Relaxed structures from a DFT study of O at the coincidence interface of Mo(110) with O-terminated α-quartz SiO2(0001)

They can include metastable forms and reference structures, such as a clean host or a free molecule. Learned potentials proposed many of the starting structures, and made any amorphous part.

A periodic cell (Mo101O73Si30), relaxed in r2SCAN with the first 35 atoms held:
204
Lattice="-5.4572 7.7176 0 -11.8239 -5.1451 0 0.0711 -0.8247 23.7967" pbc="T T T"
Mo -11.497 -1.322 0.016
Mo -6.066 6.372 0.036
Mo -10.755 -3.882 0.142
Mo -14.227 -1.244 0.085
Mo -3.311 -1.147 0.101
Mo -9.755 1.146 0.109
Mo -10.728 4.047 0.104
Mo -8.928 -1.288 0.152
Mo -15.163 1.236 0.177
Mo -4.249 1.394 0.173
Mo -5.194 3.97 0.153
Si -12.531 -2.792 21.05
Si -7.523 -2.19 21.165
Si -2.848 -1.933 21.163
Si -14.877 1.474 21.179
Si -10.098 1.715 21.177
Si -5.642 1.717 21.191
O -11.284 -2.181 21.86
O -13.486 1.748 22.001
O -7.02 1.66 22.048
O -8.462 -3.113 22.134
O -4.182 -2.129 22.053
O -1.855 1.932 22.136
O -6.837 -1.115 22.19
O -10.925 0.724 22.181
O -9.459 2.805 22.216
O -1.784 -1.354 22.317
O -4.506 1.902 22.337
O -16.039 1.476 22.351
Mo -13.236 3.101 23.634
Mo -7.103 0.399 23.694
Mo -1.542 0.508 23.728
Mo -12.432 0.595 23.664
Mo -7.851 2.904 23.659
Mo -5.852 -2.061 23.792
Mo -11.585 2.62 2.142
Mo -11.582 -5.104 2.209
Mo -9.725 -2.565 2.227
Mo -12.469 -2.542 2.248
Mo -13.322 0.016 2.23
Mo -10.665 0.047 2.244
Mo -7.889 -0.005 2.247
Mo -5.202 0.038 2.208
Mo -14.247 2.588 2.197
Mo -8.793 2.592 2.155
Mo -6.118 2.617 2.205
Mo -3.337 2.595 2.225
Mo -9.713 5.158 2.213
Mo -7.018 5.182 2.207
Mo -7.02 -2.511 2.251
Mo -2.428 0.03 2.281
Mo -4.252 5.175 2.26
Mo -9.743 1.323 4.438
Mo -7.005 1.315 4.45
Mo -13.354 3.886 4.448
Mo -10.62 3.881 4.436
Mo -7.916 3.882 4.449
Mo -10.634 -3.832 4.464
Mo -14.268 -1.253 4.473
Mo -11.546 -1.272 4.48
Mo -6.08 -1.271 4.451
Mo -3.363 -1.255 4.457
Mo -8.833 -1.24 4.461
Mo -15.184 1.321 4.46
Mo -12.45 1.322 4.458
Mo -4.272 1.312 4.468
Mo -1.542 1.315 4.465
Mo -5.183 3.877 4.459
Mo -6.082 6.445 4.469
Mo -11.548 -5.102 6.679
Mo -12.451 -2.532 6.699
Mo -9.731 -2.543 6.687
Mo -6.996 -2.548 6.656
Mo -13.367 0.025 6.679
Mo -10.647 0.04 6.69
Mo -7.917 0.026 6.671
Mo -5.168 0.029 6.676
Mo -2.435 0.023 6.691
Mo -14.287 2.605 6.676
Mo -11.549 2.602 6.691
Mo -8.825 2.602 6.68
Mo -6.089 2.601 6.665
Mo -3.354 2.602 6.69
Mo -9.721 5.163 6.68
Mo -6.997 5.171 6.68
Mo -4.259 5.166 6.681
Mo -10.634 -3.812 8.919
Mo -14.275 -1.268 8.944
Mo -6.073 -1.297 8.877
Mo -3.341 -1.274 8.942
Mo -8.857 -1.221 8.881
Mo -15.186 1.32 8.881
Mo -12.461 1.32 8.883
Mo -7.004 1.34 8.878
Mo -4.222 1.265 8.885
Mo -13.397 3.89 8.908
Mo -7.917 3.882 8.919
Mo -5.167 3.907 8.916
Mo -6.084 6.453 8.868
Mo -11.556 -1.269 8.987
Mo -9.747 1.326 8.965
Mo -1.536 1.317 9.001
Mo -10.6 3.876 8.954
Mo -11.502 -5.153 11.006
Mo -7.095 -2.485 10.979
Mo -7.762 0.031 10.978
Mo -5.25 -0.017 10.966
Mo -13.418 0.103 11.025
Mo -5.97 2.528 10.951
Mo -14.257 2.61 11.148
Mo -11.686 2.573 11.084
Mo -4.297 5.2 11.128
Mo -6.986 5.258 11.054
Mo -9.584 -2.427 11.204
Mo -10.757 -0.021 11.21
Mo -2.246 0.072 11.178
Mo -3.531 2.501 11.177
Mo -9.629 5.186 11.166
Mo -8.886 2.393 11.335
O -10.402 1.714 12.337
O -7.25 3.387 12.391
O -10.215 -4.016 12.501
O -14.721 -1.002 12.46
O -11.379 4.418 12.523
O -4.459 -0.968 12.66
O -9.857 -1.126 12.84
O -12.387 -0.232 12.772
O -0.643 0.21 12.808
O -8.135 0.901 12.828
O -3.098 1.232 12.802
O -5.671 5.255 12.807
O -12.935 2.48 12.864
Si -6.401 4.083 13.634
Si -11.169 -4.642 13.738
Si -13.59 -0.828 13.675
Si -3.783 0.074 13.716
Si -12.078 3.537 13.748
Si -8.97 -0.121 13.789
O -13.163 -2.218 14.329
O -15.722 1.858 14.27
O -5.356 3.056 14.284
O -7.83 -0.878 14.643
O -2.635 -0.641 14.592
O -7.661 -3.429 14.719
O -10.882 3.004 14.695
O -4.91 0.568 14.754
O -7.416 4.558 14.777
O -14.168 -0.012 14.931
O -9.985 0.523 14.861
O -11.515 -3.902 15.132
Si -5.416 1.924 15.441
Si -15.176 1.074 15.561
Si -8.021 5.815 15.583
Si -12.543 -2.79 15.697
Si -7.787 -2.121 15.655
Si -10.496 1.793 15.691
O -6.909 1.742 15.989
O -9.48 5.385 16.084
O -4.618 5.556 16.332
O -9.134 -2.209 16.507
O -11.802 1.387 16.527
O -11.704 -1.748 16.608
O -1.912 1.799 16.634
O -14.349 1.949 16.644
O -6.544 -1.983 16.652
O -9.345 2.241 16.731
O -4.48 2.382 16.656
O -7.105 6.215 16.839
Si -5.073 -2.057 17.268
Si -7.867 1.912 17.274
Si -10.358 -1.9 17.498
Si -12.996 1.782 17.524
Si -3.141 2.353 17.538
Si -5.638 6.069 17.486
O -11.498 -5.385 18.044
O -4.736 -0.643 17.965
O -14.737 -1.294 18.081
O -7.785 0.541 18.136
O -7.417 3.151 18.195
O -12.707 3.19 18.276
O -10.115 -0.546 18.352
O -10.429 4.474 18.36
O -10.45 -3.099 18.554
O -13.11 0.627 18.639
O -5.736 5.071 18.741
O -3.337 1.394 18.811
Si -10.945 -4.456 19.232
Si -8.785 -0.165 19.202
Si -13.929 -0.591 19.291
Si -4.121 0.068 19.268
Si -11.5 3.655 19.254
Si -6.645 3.913 19.382
O -8.221 -1.507 19.88
O -10.902 2.336 19.935
O -12.987 -1.698 19.957
O -3.026 -0.856 19.991
O -15.177 2.587 20.048
O -5.628 2.958 20.171
O -12.144 -4.156 20.265
O -5.324 0.406 20.298
O -14.883 0.026 20.447
O -8.981 0.848 20.422
O -6.423 -3.134 20.495
O -7.715 4.46 20.463

A periodic cell (Mo101O73Si30), relaxed in r2SCAN with the first 35 atoms held:
204
Lattice="-5.4572 7.7176 0 -11.8239 -5.1451 0 0.0711 -0.8247 23.7967" pbc="T T T"
Mo -11.497 -1.322 0.016
Mo -6.066 6.372 0.036
Mo -10.755 -3.882 0.142
Mo -14.227 -1.244 0.085
Mo -3.311 -1.147 0.101
Mo -9.755 1.146 0.109
Mo -10.728 4.047 0.104
Mo -8.928 -1.288 0.152
Mo -15.163 1.236 0.177
Mo -4.249 1.394 0.173
Mo -5.194 3.97 0.153
Si -12.531 -2.792 21.05
Si -7.523 -2.19 21.165
Si -2.848 -1.933 21.163
Si -14.877 1.474 21.179
Si -10.098 1.715 21.177
Si -5.642 1.717 21.191
O -11.284 -2.181 21.86
O -13.486 1.748 22.001
O -7.02 1.66 22.048
O -8.462 -3.113 22.134
O -4.182 -2.129 22.053
O -1.855 1.932 22.136
O -6.837 -1.115 22.19
O -10.925 0.724 22.181
O -9.459 2.805 22.216
O -1.784 -1.354 22.317
O -4.506 1.902 22.337
O -16.039 1.476 22.351
Mo -13.236 3.101 23.634
Mo -7.103 0.399 23.694
Mo -1.542 0.508 23.728
Mo -12.432 0.595 23.664
Mo -7.851 2.904 23.659
Mo -5.852 -2.061 23.792
Mo -11.591 2.62 2.139
Mo -11.587 -5.107 2.211
Mo -9.731 -2.568 2.225
Mo -7.027 -2.512 2.248
Mo -13.327 0.014 2.231
Mo -10.67 0.044 2.244
Mo -7.895 -0.005 2.248
Mo -5.207 0.038 2.208
Mo -14.253 2.587 2.199
Mo -8.799 2.593 2.156
Mo -6.124 2.617 2.205
Mo -3.342 2.594 2.227
Mo -9.72 5.159 2.215
Mo -7.022 5.182 2.21
Mo -12.472 -2.543 2.257
Mo -2.433 0.03 2.284
Mo -4.256 5.177 2.265
Mo -6.093 -1.27 4.448
Mo -9.756 1.322 4.433
Mo -7.016 1.315 4.446
Mo -13.367 3.88 4.448
Mo -10.636 3.88 4.434
Mo -7.923 3.882 4.444
Mo -10.638 -3.838 4.474
Mo -14.277 -1.256 4.482
Mo -11.554 -1.279 4.482
Mo -3.376 -1.253 4.462
Mo -8.841 -1.243 4.466
Mo -15.193 1.313 4.462
Mo -12.458 1.316 4.46
Mo -4.282 1.313 4.475
Mo -1.553 1.313 4.47
Mo -5.192 3.874 4.465
Mo -6.097 6.447 4.476
Mo -11.558 -5.103 6.688
Mo -9.742 -2.556 6.698
Mo -12.463 -2.549 6.702
Mo -7.016 -2.543 6.675
Mo -13.38 0.004 6.69
Mo -10.663 0.022 6.697
Mo -7.935 0.019 6.655
Mo -5.195 0.037 6.675
Mo -2.459 0.03 6.708
Mo -14.288 2.597 6.688
Mo -11.569 2.596 6.681
Mo -8.838 2.603 6.672
Mo -6.104 2.604 6.678
Mo -3.368 2.594 6.702
Mo -9.745 5.168 6.671
Mo -7.011 5.176 6.682
Mo -4.274 5.167 6.687
Mo -10.63 -3.816 8.929
Mo -14.293 -1.294 8.948
Mo -6.099 -1.298 8.88
Mo -3.392 -1.253 8.92
Mo -8.88 -1.239 8.909
Mo -15.194 1.305 8.906
Mo -12.473 1.305 8.883
Mo -9.754 1.308 8.908
Mo -7.037 1.329 8.886
Mo -13.387 3.87 8.943
Mo -10.647 3.875 8.928
Mo -7.972 3.908 8.904
Mo -5.178 3.901 8.929
Mo -6.092 6.452 8.873
Mo -11.586 -1.266 9.023
Mo -4.253 1.285 8.952
Mo -1.531 1.315 9.027
Mo -7.913 0.001 10.937
Mo -11.56 2.478 10.939
Mo -7.026 5.279 10.931
Mo -11.493 -5.161 11.043
Mo -5.234 0.013 11.033
Mo -6.169 2.551 10.972
Mo -7.096 -2.395 11.078
Mo -13.441 0.06 11.062
Mo -14.246 2.594 11.142
Mo -4.292 5.168 11.129
Mo -9.59 -2.487 11.224
Mo -10.83 -0.033 11.213
Mo -2.244 0.028 11.175
Mo -8.837 2.714 11.228
Mo -9.776 5.054 11.225
Mo -3.506 2.468 11.267
O -5.036 1.594 12.248
O -10.195 -4.105 12.515
O -14.689 -0.992 12.516
O -4.048 -0.847 12.532
O -8.983 0.802 12.544
O -12.728 2.72 12.703
O -7.35 2.874 12.744
O -5.826 4.966 12.655
O -5.885 -2.812 12.78
O -2.714 1.294 12.836
O -10.185 -1.383 12.875
O -12.445 0.017 12.868
O -0.54 -0.046 12.879
Si -13.556 -0.778 13.738
Si -9.32 -0.289 13.727
Si -3.564 0.2 13.72
Si -11.935 3.707 13.721
Si -6.512 3.91 13.678
Si -11.109 -4.742 13.783
O -12.966 -2.156 14.278
O -15.61 1.797 14.311
O -8.01 -0.912 14.447
O -10.742 2.943 14.514
O -5.318 3.185 14.48
O -2.524 -0.587 14.664
O -4.733 0.653 14.735
O -7.528 -3.453 14.821
O -7.491 4.567 14.764
O -10.206 0.395 14.882
O -11.497 -3.97 15.149
O -14.186 -0.122 15.066
Si -5.346 1.934 15.491
Si -7.79 -2.055 15.584
Si -15.178 1.011 15.645
Si -10.505 1.791 15.63
Si -8.037 5.824 15.592
Si -12.494 -2.802 15.67
O -4.078 -2.267 16.032
O -6.844 1.637 15.991
O -4.669 5.551 16.363
O -9.111 -2.184 16.475
O -11.823 1.581 16.508
O -11.678 -1.784 16.624
O -6.557 -1.715 16.551
O -1.929 1.837 16.55
O -9.292 2.176 16.619
O -14.39 1.908 16.734
O -4.495 2.342 16.783
O -7.164 6.146 16.904
Si -5.117 -1.95 17.216
Si -7.834 1.883 17.239
Si -10.324 -1.917 17.494
Si -5.682 6.061 17.52
Si -13.004 1.823 17.564
Si -3.095 2.362 17.553
O -4.693 -0.585 17.957
O -11.552 -5.378 18.051
O -14.685 -1.275 18.07
O -7.785 0.554 18.162
O -7.419 3.152 18.151
O -10.544 4.54 18.272
O -10.103 -0.562 18.351
O -12.771 3.213 18.359
O -10.398 -3.13 18.535
O -13.026 0.623 18.641
O -3.224 1.402 18.841
O -5.742 5.073 18.784
Si -10.946 -4.462 19.224
Si -8.782 -0.172 19.209
Si -13.884 -0.576 19.286
Si -4.069 0.099 19.27
Si -11.508 3.69 19.256
Si -6.671 3.901 19.37
O -8.2 -1.521 19.864
O -10.83 2.383 19.904
O -12.962 -1.694 19.956
O -3.004 -0.856 19.993
O -15.186 2.572 20.04
O -5.655 2.947 20.162
O -12.133 -4.148 20.265
O -5.283 0.42 20.294
O -14.851 0.033 20.435
O -8.993 0.81 20.45
O -7.749 4.447 20.449
O -6.396 -3.128 20.527

A periodic cell (Mo100O73Si30), relaxed in r2SCAN with the first 35 atoms held:
203
Lattice="-5.4572 7.7176 0 -11.8239 -5.1451 0 0.0711 -0.8247 23.7967" pbc="T T T"
Mo -11.497 -1.322 0.016
Mo -6.066 6.372 0.036
Mo -10.755 -3.882 0.142
Mo -14.227 -1.244 0.085
Mo -3.311 -1.147 0.101
Mo -9.755 1.146 0.109
Mo -10.728 4.047 0.104
Mo -8.928 -1.288 0.152
Mo -15.163 1.236 0.177
Mo -4.249 1.394 0.173
Mo -5.194 3.97 0.153
Si -12.531 -2.792 21.05
Si -7.523 -2.19 21.165
Si -2.848 -1.933 21.163
Si -14.877 1.474 21.179
Si -10.098 1.715 21.177
Si -5.642 1.717 21.191
O -11.284 -2.181 21.86
O -13.486 1.748 22.001
O -7.02 1.66 22.048
O -8.462 -3.113 22.134
O -4.182 -2.129 22.053
O -1.855 1.932 22.136
O -6.837 -1.115 22.19
O -10.925 0.724 22.181
O -9.459 2.805 22.216
O -1.784 -1.354 22.317
O -4.506 1.902 22.337
O -16.039 1.476 22.351
Mo -13.236 3.101 23.634
Mo -7.103 0.399 23.694
Mo -1.542 0.508 23.728
Mo -12.432 0.595 23.664
Mo -7.851 2.904 23.659
Mo -5.852 -2.061 23.792
Mo -11.587 2.616 2.144
Mo -11.583 -5.108 2.213
Mo -9.725 -2.573 2.226
Mo -13.322 0.011 2.231
Mo -10.664 0.042 2.243
Mo -7.891 -0.011 2.25
Mo -5.204 0.033 2.209
Mo -14.247 2.583 2.201
Mo -8.795 2.589 2.155
Mo -6.12 2.615 2.206
Mo -3.341 2.591 2.226
Mo -9.715 5.155 2.216
Mo -7.019 5.18 2.207
Mo -12.47 -2.545 2.256
Mo -7.021 -2.515 2.253
Mo -2.429 0.026 2.285
Mo -4.252 5.173 2.263
Mo -9.743 1.313 4.44
Mo -10.622 3.871 4.436
Mo -10.625 -3.843 4.469
Mo -14.273 -1.261 4.484
Mo -11.544 -1.292 4.475
Mo -8.836 -1.252 4.469
Mo -6.078 -1.282 4.453
Mo -3.36 -1.262 4.464
Mo -15.185 1.312 4.46
Mo -12.446 1.301 4.461
Mo -7.005 1.305 4.45
Mo -4.275 1.306 4.472
Mo -1.544 1.306 4.474
Mo -13.352 3.874 4.455
Mo -7.919 3.876 4.454
Mo -5.193 3.875 4.463
Mo -6.083 6.444 4.472
Mo -11.551 -5.121 6.688
Mo -9.721 -2.566 6.702
Mo -6.991 -2.569 6.678
Mo -12.444 -2.549 6.696
Mo -13.368 -0.004 6.671
Mo -10.639 0.023 6.713
Mo -7.901 -0.002 6.656
Mo -5.17 0.013 6.689
Mo -2.445 0.021 6.703
Mo -14.274 2.585 6.687
Mo -11.554 2.593 6.68
Mo -8.83 2.59 6.676
Mo -6.09 2.587 6.661
Mo -3.366 2.586 6.695
Mo -9.733 5.161 6.69
Mo -7.017 5.155 6.707
Mo -4.269 5.154 6.693
Mo -10.616 -3.833 8.931
Mo -14.307 -1.301 8.934
Mo -6.087 -1.301 8.913
Mo -8.859 -1.244 8.898
Mo -9.724 1.247 8.861
Mo -15.175 1.301 8.887
Mo -12.455 1.285 8.885
Mo -7.018 1.323 8.855
Mo -4.251 1.26 8.914
Mo -10.606 3.855 8.938
Mo -7.893 3.884 8.887
Mo -5.203 3.908 8.923
Mo -6.083 6.467 8.88
Mo -11.591 -1.301 9
Mo -3.34 -1.274 8.974
Mo -1.55 1.31 9.02
Mo -13.349 3.857 8.968
O -9.87 3.439 10.907
Mo -11.501 -5.146 11.004
Mo -13.453 0.011 11.046
Mo -5.301 0.037 10.963
Mo -7.899 0.06 11.005
Mo -11.576 2.355 10.988
Mo -6.072 2.543 10.997
Mo -7.17 -2.359 11.108
Mo -14.174 2.561 11.147
Mo -4.286 5.207 11.125
Mo -6.977 5.269 11.091
Mo -9.586 -2.516 11.225
Mo -10.835 -0.073 11.202
Mo -2.233 0.114 11.203
Mo -3.64 2.537 11.203
Mo -9.571 5.295 11.275
O -7.237 3.447 12.415
O -10.16 -4.139 12.489
O -14.733 -0.981 12.498
O -4.335 -0.853 12.613
O -8.946 0.745 12.578
O -5.966 -2.96 12.687
O -12.441 -0.106 12.837
O -0.64 0.261 12.807
O -3.058 1.34 12.816
O -12.752 2.558 12.768
O -5.643 5.319 12.813
O -10.186 -1.438 12.886
Si -6.389 4.141 13.637
Si -11.158 -4.658 13.745
Si -13.611 -0.788 13.723
Si -9.321 -0.335 13.735
Si -3.733 0.178 13.726
Si -11.983 3.627 13.72
O -13.13 -2.18 14.329
O -15.74 1.835 14.305
O -5.338 3.135 14.324
O -8.017 -0.964 14.468
O -10.758 2.919 14.516
O -2.621 -0.553 14.629
O -4.918 0.628 14.712
O -7.574 -3.511 14.811
O -7.392 4.645 14.784
O -10.213 0.356 14.889
O -14.212 -0.033 15.007
O -11.496 -3.885 15.124
Si -5.412 1.971 15.443
Si -7.811 -2.116 15.59
Si -15.229 1.06 15.613
Si -10.535 1.754 15.623
Si -8.036 5.873 15.591
Si -12.529 -2.777 15.691
O -4.054 -2.289 16.041
O -6.901 1.75 15.981
O -4.689 5.548 16.353
O -9.127 -2.218 16.493
O -6.558 -1.8 16.54
O -11.874 1.548 16.473
O -11.698 -1.748 16.621
O -1.908 1.808 16.617
O -9.354 2.152 16.648
O -14.429 1.941 16.709
O -4.477 2.374 16.675
O -7.165 6.253 16.886
Si -5.118 -2 17.214
Si -7.884 1.901 17.248
Si -10.344 -1.907 17.494
Si -13.041 1.818 17.536
Si -3.127 2.354 17.539
Si -5.692 6.077 17.513
O -4.735 -0.627 17.963
O -11.523 -5.386 18.063
O -14.726 -1.29 18.077
O -7.781 0.551 18.14
O -7.482 3.159 18.176
O -10.102 -0.551 18.343
O -12.78 3.2 18.34
O -10.531 4.492 18.268
O -10.436 -3.109 18.548
O -13.072 0.615 18.611
O -3.313 1.393 18.814
O -5.784 5.066 18.755
Si -10.946 -4.456 19.235
Si -8.779 -0.166 19.2
Si -11.523 3.669 19.249
Si -13.909 -0.585 19.279
Si -4.108 0.072 19.267
Si -6.691 3.895 19.373
O -8.209 -1.511 19.871
O -10.867 2.364 19.918
O -12.978 -1.696 19.955
O -3.018 -0.864 19.983
O -15.18 2.588 20.051
O -5.663 2.936 20.144
O -12.142 -4.154 20.269
O -5.305 0.404 20.307
O -14.867 0.036 20.43
O -8.987 0.833 20.429
O -6.405 -3.123 20.505
O -7.744 4.443 20.47

A slab (Mo101O73Si30, net moment 3.5 μB), relaxed in r2SCAN with the first 35 atoms held:
204
Lattice="-5.4572 7.7176 0 -11.8239 -5.1451 0 0 0 35.64" pbc="T T F"
Si -12.531 -2.792 15.338
Si -7.523 -2.19 15.453
Si -14.877 1.474 15.468
Si -10.098 1.715 15.466
Si -5.642 1.717 15.479
Si -8.305 5.784 15.452
O -11.284 -2.181 16.149
O -13.486 1.748 16.289
O -7.02 1.66 16.337
O -9.639 5.588 16.342
O -8.462 -3.113 16.423
O -1.855 1.932 16.425
O -6.837 -1.115 16.478
O -10.925 0.724 16.47
O -9.459 2.805 16.505
O -16.039 1.476 16.639
O -4.506 1.902 16.625
O -7.241 6.363 16.605
Mo -7.851 2.904 17.947
Mo -13.236 3.101 17.922
Mo -7.103 0.399 17.982
Mo -1.542 0.508 18.017
Mo -12.432 0.595 17.952
Mo -11.426 -2.147 18.101
Mo -5.852 -2.061 18.081
Mo -5.995 5.548 18.121
Mo -8.857 -2.112 18.238
Mo -9.684 0.322 18.194
Mo -16.141 3.01 18.227
Mo -5.123 3.145 18.238
Mo -2.332 3.076 18.17
Mo -10.656 3.222 18.189
Mo -8.697 5.745 18.187
Mo -15.092 0.411 18.263
Mo -4.177 0.569 18.258
O -3.888 0.282 6.489
O -6.858 4.261 6.542
O -13.825 -0.554 6.608
O -9.39 -0.782 6.69
O -11.234 -4.004 6.814
O -12.023 2.918 6.926
O -3.334 3.762 7.005
O -8.001 1.274 7.317
O -9.922 -3.288 7.415
O -9.959 5.658 7.543
O -5.913 -2.206 7.768
Si -3.976 -0.5 7.882
Si -8.97 0.088 7.991
O -8.259 2.532 7.989
Si -6.902 3.516 7.963
Si -13.982 -1.161 8.093
Si -11.826 3.931 8.133
Si -10.668 -4.453 8.261
O -5.564 2.691 8.345
O -15.461 1.844 8.548
O -13.082 -2.359 8.65
O -2.564 -0.824 8.64
O -10.205 0.74 8.813
O -4.872 0.25 9.014
O -13.186 4.334 8.97
O -8.113 -0.75 9.075
O -10.796 3.301 9.224
O -7.202 4.451 9.261
O -14.232 -0.262 9.404
O -11.473 -4.1 9.623
Si -5.306 1.69 9.576
Si -7.91 5.781 9.808
Si -7.825 -2.08 9.922
Si -15.124 0.99 9.875
Si -10.449 1.89 9.911
Si -12.438 -2.868 10.034
O -9.354 5.405 10.41
O -6.64 1.544 10.455
O -4.19 2.332 10.562
O -4.631 5.591 10.606
O -6.484 -1.938 10.799
O -11.574 -1.733 10.807
O -11.696 1.45 10.847
O -14.292 1.87 10.943
O -9.183 2.038 10.904
O -9.025 -2.301 10.972
O -1.72 1.794 11.103
O -7.071 6.389 11.053
Si -5.055 -2.098 11.48
Si -7.754 1.778 11.564
Si -3.104 2.328 11.738
Si -5.653 6.102 11.74
Si -10.323 -1.904 11.811
Si -12.938 1.744 11.806
O -4.792 -0.742 12.315
O -16.898 2.283 12.415
O -2.979 3.818 12.37
O -7.73 0.448 12.496
O -7.443 3.04 12.532
O -10.474 4.388 12.547
O -12.764 3.136 12.631
O -10.127 -0.534 12.663
O -10.543 -3.06 12.905
O -13.062 0.55 12.895
O -3.478 1.389 12.995
O -5.822 5.045 12.952
Si -13.953 -0.615 13.541
Si -8.8 -0.183 13.512
Si -4.158 0.045 13.539
Si -11.521 3.65 13.52
Si -10.945 -4.451 13.56
Si -6.674 3.887 13.647
O -8.306 -1.534 14.227
O -13.037 -1.718 14.264
O -3.034 -0.808 14.324
O -10.914 2.356 14.258
O -15.162 2.643 14.403
O -5.639 2.991 14.503
O -12.146 -4.182 14.613
O -5.335 0.403 14.608
O -14.885 0.048 14.708
O -8.981 0.843 14.734
O -7.734 4.464 14.744
O -11.863 4.626 14.753
Mo -11.516 1.796 20.225
Mo -8.724 1.765 20.243
Mo -12.398 -3.367 20.339
Mo -9.656 -3.392 20.313
Mo -13.25 -0.811 20.318
Mo -10.595 -0.781 20.33
Mo -7.819 -0.831 20.332
Mo -5.132 -0.786 20.29
Mo -14.177 1.761 20.283
Mo -6.05 1.795 20.288
Mo -3.265 1.77 20.311
Mo -9.642 4.334 20.301
Mo -12.405 4.381 20.336
Mo -6.946 4.357 20.297
Mo -4.182 4.354 20.349
Mo -5.144 6.934 20.295
Mo -2.355 -0.798 20.372
Mo -8.759 -2.07 22.544
Mo -6.012 -2.099 22.531
Mo -15.115 0.492 22.545
Mo -12.376 0.494 22.549
Mo -9.672 0.501 22.516
Mo -6.932 0.484 22.537
Mo -5.111 3.049 22.55
Mo -13.288 3.056 22.536
Mo -10.551 3.058 22.52
Mo -7.842 3.057 22.534
Mo -8.754 5.64 22.542
Mo -11.469 -2.101 22.567
Mo -4.207 0.488 22.555
Mo -1.471 0.488 22.556
Mo -16.019 3.054 22.554
Mo -2.374 3.068 22.564
Mo -6.015 5.621 22.566
Mo -12.384 -3.368 24.795
Mo -9.653 -3.379 24.787
Mo -13.296 -0.796 24.766
Mo -10.559 -0.806 24.782
Mo -7.839 -0.796 24.755
Mo -5.102 -0.792 24.773
Mo -2.372 -0.797 24.786
Mo -14.21 1.776 24.774
Mo -11.479 1.765 24.765
Mo -8.747 1.775 24.758
Mo -6.023 1.783 24.756
Mo -3.292 1.772 24.776
Mo -12.386 4.345 24.752
Mo -9.658 4.343 24.762
Mo -4.191 4.344 24.794
Mo -6.928 4.354 24.765
Mo -5.102 6.925 24.788
Mo -11.498 -2.075 27.036
Mo -8.74 -2.095 27.02
Mo -6.024 -2.088 26.998
Mo -15.097 0.479 27.017
Mo -12.374 0.499 26.977
Mo -9.66 0.479 27.016
Mo -6.92 0.49 27.006
Mo -4.2 0.481 26.983
Mo -1.479 0.496 27.044
Mo -13.294 3.047 27.002
Mo -2.352 3.048 27.03
Mo -16.048 3.081 27.042
Mo -10.566 3.074 27.005
Mo -7.831 3.052 27.01
Mo -5.094 3.063 27.018
Mo -8.734 5.636 27.021
Mo -6.011 5.633 27.014
Mo -9.586 -3.324 29.097
Mo -10.562 -0.769 29.086
Mo -7.773 -0.759 29.128
Mo -5.124 -0.811 29.126
Mo -2.41 -0.808 29.092
Mo -14.162 1.75 29.112
Mo -11.49 1.783 29.123
Mo -8.764 1.768 29.13
Mo -5.986 1.769 29.115
Mo -12.395 4.345 29.133
Mo -9.653 4.343 29.131
Mo -6.927 4.293 29.144
Mo -5.097 6.843 29.118
Mo -13.294 -0.762 29.207
Mo -3.309 1.75 29.203
Mo -4.257 4.393 29.171
O -2.782 3.341 30.296
